Relaxed crystal structures

Ba3Pt (P63/mmc), relaxed in r2SCAN:
{"group": "P6_3/mmc", "cell": {"a": 4.569, "c": 22.747}, "sites": [["Pt", "2a", 0, 0, 0], ["Ba", "4f", "1/3", "2/3", 0.0742], ["Ba", "2d", "1/3", "2/3", 0.75]]}

Ba5Sr (P63/mmc), relaxed in r2SCAN:
{"group": "P6_3/mmc", "cell": {"a": 4.491, "c": 44.509}, "sites": [["Sr", "2a", 0, 0, 0], ["Ba", "4f", "1/3", "2/3", 0.0809], ["Ba", "4e", 0, 0, 0.1658], ["Ba", "2d", "1/3", "2/3", 0.75]]}

Ba3Ag (P63/mmc), relaxed in r2SCAN:
{"group": "P6_3/mmc", "cell": {"a": 4.734, "c": 23.214}, "sites": [["Ag", "2a", 0, 0, 0], ["Ba", "4f", "1/3", "2/3", 0.0823], ["Ba", "2d", "1/3", "2/3", 0.75]]}

Ba5Ca (P63/mmc), relaxed in r2SCAN:
{"group": "P6_3/mmc", "cell": {"a": 4.514, "c": 43.277}, "sites": [["Ca", "2a", 0, 0, 0], ["Ba", "4f", "1/3", "2/3", 0.0784], ["Ba", "4e", 0, 0, 0.1665], ["Ba", "2d", "1/3", "2/3", 0.75]]}

Ba3Au (P63/mmc), relaxed in r2SCAN:
{"group": "P6_3/mmc", "cell": {"a": 4.705, "c": 22.957}, "sites": [["Au", "2a", 0, 0, 0], ["Ba", "4f", "1/3", "2/3", 0.0787], ["Ba", "2d", "1/3", "2/3", 0.75]]}

Ba2SrAu (P63/mmc), relaxed in r2SCAN:
{"group": "P6_3/mmc", "cell": {"a": 4.641, "c": 22.564}, "sites": [["Au", "2a", 0, 0, 0], ["Ba", "4f", "1/3", "2/3", 0.0816], ["Sr", "2d", "1/3", "2/3", 0.75]]}
